Relaxed structures: F-43m CdS(111)B on R-3c Cr2O3(0001)

4 cells of CdS(111)B on 3 of Cr2O3(0001), with [10-1] along [10-10]; the film is strained by +3.3% and +3.3% in the plane and −3.1% along its normal. The learned potential PET-MAD placed the film on the substrate, for up to three pairs of terminations. DFT then relaxed up to 6 Å on each side of the interface, with the rest of the substrate held and the rest of the film rigid, and the same atoms of each slab alone.

The interface (28 Cd, 48 Cr, 72 O and 28 S atoms), relaxed in r2SCAN+rVV10:
176
Lattice="0 8.5616 0 -7.4145 -4.2808 0 0 0 51.84" pbc="T T F"
Cr -2.473 -1.426 6.546
Cr -4.945 2.854 6.546
Cr -0.002 2.854 6.546
O -5.656 -1.366 6.704
O -3.406 0.067 6.706
O -5.771 1.299 6.705
O -0.827 1.299 6.705
O -3.185 2.915 6.704
O -5.878 4.348 6.706
O -0.935 4.348 6.706
O -3.299 5.579 6.705
O -0.713 7.196 6.704
Cr -4.944 -2.854 7.614
Cr -2.472 1.427 7.614
Cr -0.001 5.707 7.614
Cr -4.944 0 7.961
Cr -0.001 0 7.961
Cr -2.472 4.281 7.961
O -6.471 -2.86 8.963
O -4.184 -1.527 8.962
O -6.646 0.105 8.961
O -1.703 0.105 8.961
O -3.999 1.421 8.963
O -6.655 2.754 8.962
O -1.712 2.754 8.962
O -4.175 4.386 8.961
O -1.528 5.701 8.963
Cr -2.472 -1.427 9.813
Cr -4.944 2.854 9.813
Cr -0.001 2.854 9.813
Cr -4.943 -2.853 10.391
Cr -2.472 1.427 10.391
Cr 0 5.708 10.391
O -5.894 -1.427 11.232
O -3.232 -0.11 11.232
O -5.703 1.537 11.232
O -0.76 1.537 11.232
O -3.422 2.854 11.232
O -5.703 4.171 11.232
O -0.76 4.171 11.232
O -3.232 5.818 11.232
O -0.951 7.135 11.232
Cr -4.943 0 12.18
Cr 0 0 12.18
Cr -2.471 4.281 12.18
Cr -2.471 -1.427 12.554
Cr -4.943 2.854 12.554
Cr 0 2.854 12.554
O -6.654 -2.964 13.503
O -4.183 -1.317 13.503
O -6.463 0 13.503
O -1.52 0 13.503
O -4.183 1.317 13.503
O -6.654 2.964 13.503
O -1.711 2.964 13.503
O -3.992 4.281 13.503
O -1.711 5.598 13.503
Cr -4.943 -2.854 14.451
Cr -2.471 1.427 14.451
Cr 0 5.708 14.451
Cr -4.943 0 14.825
Cr 0 0 14.825
Cr -2.471 4.281 14.825
O -5.703 -1.537 15.774
O -3.232 0.11 15.774
O -5.894 1.427 15.774
O -0.951 1.427 15.774
O -3.232 2.744 15.774
O -5.703 4.391 15.774
O -0.76 4.391 15.774
O -3.422 5.708 15.774
O -0.76 7.024 15.774
Cr -2.471 -1.427 16.722
Cr -4.943 2.854 16.722
Cr 0 2.854 16.722
Cr -4.943 -2.854 17.096
Cr -2.471 1.427 17.096
Cr 0 5.708 17.096
O -6.654 -2.744 18.045
O -3.992 -1.427 18.045
O -6.654 -0.11 18.045
O -1.711 -0.11 18.045
O -4.183 1.537 18.045
O -6.463 2.854 18.045
O -1.52 2.854 18.045
O -4.183 4.171 18.045
O -1.711 5.818 18.045
Cr -4.938 0.001 18.986
Cr -0.003 0.004 18.986
Cr -2.473 4.276 18.986
Cr -2.481 -1.42 19.36
Cr -0.001 2.843 19.36
Cr -4.933 2.859 19.36
O -5.709 -1.331 20.291
O -3.416 0.025 20.334
O -5.734 1.327 20.275
O -0.784 1.31 20.334
O -3.213 2.946 20.333
O -5.878 4.283 20.29
O -0.926 4.303 20.275
O -3.241 5.61 20.29
O -0.754 7.213 20.275
Cr 0.001 5.708 21.248
Cr -4.943 -2.854 21.309
Cr -2.471 1.427 21.409
Cr -4.985 0.019 21.569
Cr -7.409 4.235 21.569
Cr -2.434 4.308 21.568
O -6.464 -2.974 22.527
O -4.285 -1.476 22.527
O -6.707 -0.001 22.542
O -6.53 2.754 22.542
O -4.078 4.45 22.526
O -1.59 5.81 22.541
O -1.642 0.047 22.588
O -4.081 1.4 22.587
O -1.69 2.835 22.587
Cr -2.651 -1.321 23.22
Cr -0.001 2.645 23.22
Cr -4.76 2.958 23.221
Cd 0 5.708 24.083
S -3.534 -0.778 25.506
S -0.017 1.615 25.508
S -3.846 3.462 25.506
Cd -2.467 1.431 26.322
Cd -5.94 -0.785 26.448
S -7.406 1.435 26.413
Cd -6.221 3.814 26.447
Cd -2.648 5.549 26.446
S -2.461 1.437 28.888
S -6.138 -0.724 28.98
S -6.166 3.614 28.979
S -2.494 5.701 28.978
Cd -4.933 -2.845 29.688
Cd -1.226 -0.705 29.688
Cd -4.933 1.436 29.688
Cd -1.226 3.576 29.688
S -4.933 -2.845 32.241
S -1.226 -0.704 32.241
S -4.933 1.436 32.241
S -1.226 3.576 32.241
Cd -7.405 -2.845 32.967
Cd -3.697 -0.705 32.967
Cd -7.405 1.436 32.967
Cd -3.697 3.576 32.967
S -7.405 -2.845 35.521
S -3.697 -0.704 35.521
S -7.405 1.436 35.521
S -3.697 3.576 35.521
Cd -6.169 -0.705 36.247
Cd -2.462 1.436 36.247
Cd -6.169 3.576 36.247
Cd -2.462 5.716 36.247
S -6.169 -0.704 38.8
S -2.462 1.436 38.8
S -6.169 3.576 38.8
S -2.462 5.717 38.8
Cd -4.933 -2.845 39.526
Cd -1.226 -0.705 39.526
Cd -4.933 1.436 39.526
Cd -1.226 3.576 39.526
S -4.933 -2.84 42.061
S -1.226 -0.699 42.08
S -4.931 1.447 42.061
S -1.228 3.585 42.061
Cd -7.392 -2.814 42.839
Cd -3.724 -0.697 42.838
Cd -7.388 1.419 42.844
Cd -3.695 3.585 42.755
S -3.697 3.599 45.342
S -7.351 -2.725 45.373
S -3.822 -0.69 45.374
Cd -2.394 1.322 45.432
S -7.346 1.356 45.379
Cd -6.318 3.597 45.438
Cd -2.384 5.87 45.441

The strained slab of F-43m CdS(111)B alone (28 Cd and 28 S atoms), relaxed in r2SCAN+rVV10:
56
Lattice="0 8.5616 0 -7.4145 -4.2808 0 0 0 34.56" pbc="T T F"
Cd -4.937 1.432 6.928
S -7.404 -2.845 7.652
S -3.754 -0.606 7.819
S -7.29 1.435 7.824
S -3.755 3.474 7.814
Cd -2.466 5.71 8.383
Cd -6.272 -0.887 8.683
Cd -2.254 1.43 8.679
Cd -6.275 3.753 8.68
S -2.458 5.718 10.969
S -6.167 -0.706 11.193
S -2.455 1.437 11.19
S -6.166 3.58 11.19
Cd -4.93 -2.845 11.857
Cd -1.222 -0.705 11.857
Cd -4.93 1.436 11.857
Cd -1.222 3.576 11.857
S -4.93 -2.845 14.41
S -1.222 -0.704 14.41
S -4.93 1.436 14.41
S -1.222 3.576 14.41
Cd -7.401 -2.845 15.136
Cd -3.694 -0.705 15.136
Cd -7.401 1.436 15.136
Cd -3.694 3.576 15.136
S -7.401 -2.845 17.69
S -3.694 -0.704 17.69
S -7.401 1.436 17.69
S -3.694 3.576 17.69
Cd -6.165 -0.705 18.416
Cd -2.458 1.436 18.416
Cd -6.165 3.576 18.416
Cd -2.458 5.716 18.416
S -6.165 -0.704 20.97
S -2.458 1.436 20.97
S -6.165 3.576 20.97
S -2.458 5.717 20.97
Cd -4.93 -2.845 21.696
Cd -1.222 -0.705 21.696
Cd -4.93 1.436 21.696
Cd -1.222 3.576 21.696
S -4.929 -2.84 24.23
S -1.222 -0.698 24.25
S -4.928 1.447 24.23
S -1.224 3.585 24.231
Cd -3.692 3.586 24.924
Cd -7.388 -2.814 25.008
Cd -3.72 -0.697 25.007
Cd -7.385 1.419 25.013
S -7.347 -2.725 27.542
S -3.819 -0.69 27.543
S -7.342 1.356 27.548
S -3.694 3.599 27.511
Cd -2.391 1.322 27.602
Cd -6.314 3.597 27.608
Cd -2.381 5.87 27.61

The interface (28 Cd, 48 Cr, 72 O and 28 S atoms), relaxed in r2SCAN+rVV10:
176
Lattice="0 8.5616 0 -7.4145 -4.2808 0 0 0 53.76" pbc="T T F"
Cr -2.473 -1.426 7.004
Cr -4.945 2.854 7.004
Cr -0.002 2.854 7.004
O -5.656 -1.366 7.162
O -3.406 0.067 7.163
O -5.771 1.299 7.163
O -0.827 1.299 7.163
O -3.185 2.915 7.162
O -5.878 4.348 7.163
O -0.935 4.348 7.163
O -3.299 5.579 7.163
O -0.713 7.196 7.162
Cr -4.944 -2.854 8.072
Cr -2.472 1.427 8.072
Cr -0.001 5.707 8.072
Cr -4.944 0 8.419
Cr -0.001 0 8.419
Cr -2.472 4.281 8.419
O -6.471 -2.86 9.42
O -4.184 -1.527 9.419
O -6.646 0.105 9.419
O -1.703 0.105 9.419
O -3.999 1.421 9.42
O -6.655 2.754 9.419
O -1.712 2.754 9.419
O -4.175 4.386 9.419
O -1.528 5.701 9.42
Cr -2.472 -1.427 10.271
Cr -4.944 2.854 10.271
Cr -0.001 2.854 10.271
Cr -4.943 -2.853 10.849
Cr -2.472 1.427 10.849
Cr 0 5.708 10.849
O -5.894 -1.427 11.689
O -3.232 -0.11 11.689
O -5.703 1.537 11.689
O -0.76 1.537 11.689
O -3.422 2.854 11.689
O -5.703 4.171 11.689
O -0.76 4.171 11.689
O -3.232 5.818 11.689
O -0.951 7.135 11.689
Cr -4.943 0 12.638
Cr 0 0 12.638
Cr -2.471 4.281 12.638
Cr -2.471 -1.427 13.012
Cr -4.943 2.854 13.012
Cr 0 2.854 13.012
O -6.654 -2.964 13.96
O -4.183 -1.317 13.96
O -6.463 0 13.96
O -1.52 0 13.96
O -4.183 1.317 13.96
O -6.654 2.964 13.96
O -1.711 2.964 13.96
O -3.992 4.281 13.96
O -1.711 5.598 13.96
Cr -4.943 -2.854 14.909
Cr -2.471 1.427 14.909
Cr 0 5.708 14.909
Cr -4.943 0 15.283
Cr 0 0 15.283
Cr -2.471 4.281 15.283
O -5.703 -1.537 16.231
O -3.232 0.11 16.231
O -5.894 1.427 16.231
O -0.951 1.427 16.231
O -3.232 2.744 16.231
O -5.703 4.391 16.231
O -0.76 4.391 16.231
O -3.422 5.708 16.231
O -0.76 7.024 16.231
Cr -2.471 -1.427 17.18
Cr -4.943 2.854 17.18
Cr 0 2.854 17.18
Cr -4.943 -2.854 17.554
Cr -2.471 1.427 17.554
Cr 0 5.708 17.554
O -6.654 -2.744 18.502
O -3.992 -1.427 18.502
O -6.654 -0.11 18.502
O -1.711 -0.11 18.502
O -4.183 1.537 18.502
O -6.463 2.854 18.502
O -1.52 2.854 18.502
O -4.183 4.171 18.502
O -1.711 5.818 18.502
Cr 0 8.559 19.445
Cr -4.934 -0.003 19.45
Cr -2.478 4.281 19.471
Cr -4.923 2.844 19.802
Cr -0.016 2.865 19.809
Cr -2.467 7.125 19.811
O -5.72 -1.371 20.698
O -5.867 4.236 20.721
O -3.354 -0.037 20.823
O -0.729 1.34 20.78
O -5.705 1.369 20.819
O -0.958 4.322 20.779
O -3.272 5.604 20.757
O -0.769 7.247 20.753
O -3.248 2.925 20.855
Cr -4.997 5.643 21.764
Cr -0.064 5.761 21.825
Cr -2.354 1.424 21.862
Cr -4.999 -0.09 21.971
Cr -7.346 4.256 22.047
Cr -2.48 4.355 22.088
O -6.64 0.109 22.9
O -4.466 -1.598 23.001
O -4.207 4.338 23.009
O -1.689 5.896 23.007
O -6.493 -2.955 23.056
O -1.423 0.22 23.111
O -3.835 0.936 23.141
O -6.663 2.791 23.125
O -1.742 2.854 23.101
Cr -4.782 2.545 23.204
Cr -2.748 -1.028 23.332
Cr -7.376 -1.391 23.604
Cd -4.791 5.279 25.053
Cd -0.533 6.402 25.06
S -3.096 -1.452 25.539
S -4.663 2.637 25.473
S -0.059 3.997 25.639
Cd -2.236 2.726 26.016
Cd -4.961 0.138 26.093
S -4.901 4.898 27.931
S -0.922 6.762 27.946
S -1.443 2.427 28.359
S -4.883 0.381 28.547
Cd -6.306 -1.755 28.903
Cd -2.342 0.078 28.921
Cd -5.978 2.732 28.896
Cd -2.443 4.851 28.883
S -6.14 -1.744 31.437
S -2.433 0.397 31.437
S -6.14 2.537 31.437
S -2.433 4.677 31.437
Cd -7.376 -3.884 32.163
Cd -3.669 -1.744 32.163
Cd -7.376 0.397 32.163
Cd -3.669 2.537 32.163
S -7.376 -3.884 34.717
S -3.668 -1.744 34.717
S -7.376 0.397 34.717
S -3.668 2.537 34.717
Cd -4.905 0.397 35.443
Cd -1.197 2.537 35.443
Cd -4.905 4.677 35.443
Cd -1.197 6.818 35.443
S -4.904 0.397 37.996
S -1.197 2.537 37.996
S -4.904 4.678 37.996
S -1.197 6.818 37.996
Cd -6.14 -1.744 38.722
Cd -2.433 0.397 38.722
Cd -6.14 2.537 38.722
Cd -2.433 4.677 38.722
S -6.14 -1.744 41.276
S -2.433 0.397 41.276
S -6.14 2.537 41.276
S -2.433 4.677 41.276
Cd -7.375 -3.888 41.892
Cd -7.374 0.399 41.895
Cd -3.672 2.536 41.892
Cd -3.673 -1.744 42.32
S -7.382 -3.835 44.421
S -7.386 0.359 44.426
S -3.61 2.543 44.417
Cd -1.187 2.541 44.535
S -3.664 -1.737 44.942
Cd -5.024 4.444 45.442
Cd -0.889 6.824 45.439
Cd -5.03 0.647 45.45
S -6.118 2.547 46.893

The strained slab of F-43m CdS(111)B alone (28 Cd and 28 S atoms), relaxed in r2SCAN+rVV10:
56
Lattice="0 8.5616 0 -7.4145 -4.2808 0 0 0 35.84" pbc="T T F"
S -3.652 -1.672 6.848
S -7.28 0.42 6.848
S -3.655 2.515 6.848
Cd -4.862 0.423 7.728
Cd -1.423 3.023 7.763
Cd -4.329 4.704 7.762
Cd -1.42 6.382 7.763
S -1.147 2.548 10.239
S -4.878 4.702 10.239
S -1.145 6.858 10.239
S -4.862 0.421 10.287
Cd -6.087 -1.7 10.983
Cd -2.411 0.423 10.983
Cd -6.086 2.546 10.983
Cd -2.389 4.705 11.016
S -6.094 -1.719 13.528
S -2.387 0.421 13.528
S -6.094 2.562 13.528
S -2.387 4.702 13.528
Cd -7.33 -3.859 14.254
Cd -3.623 -1.719 14.254
Cd -7.33 0.421 14.254
Cd -3.623 2.562 14.254
S -7.33 -3.859 16.808
S -3.622 -1.719 16.808
S -7.33 0.421 16.808
S -3.622 2.562 16.808
Cd -4.859 0.421 17.534
Cd -1.151 2.562 17.534
Cd -4.859 4.702 17.534
Cd -1.151 6.843 17.534
S -4.858 0.421 20.087
S -1.151 2.562 20.087
S -4.858 4.702 20.087
S -1.151 6.843 20.087
Cd -6.094 -1.719 20.814
Cd -2.387 0.421 20.814
Cd -6.094 2.562 20.814
Cd -2.387 4.702 20.814
S -6.094 -1.719 23.367
S -2.387 0.421 23.367
S -6.094 2.562 23.367
S -2.387 4.702 23.367
Cd -7.329 -3.863 23.983
Cd -7.328 0.424 23.987
Cd -3.625 2.561 23.983
Cd -3.627 -1.719 24.411
S -7.336 -3.81 26.512
S -7.34 0.383 26.517
S -3.564 2.567 26.509
Cd -1.141 2.565 26.627
S -3.618 -1.712 27.034
Cd -4.984 0.672 27.542
Cd -4.978 4.469 27.534
Cd -0.843 6.849 27.53
S -6.072 2.572 28.984
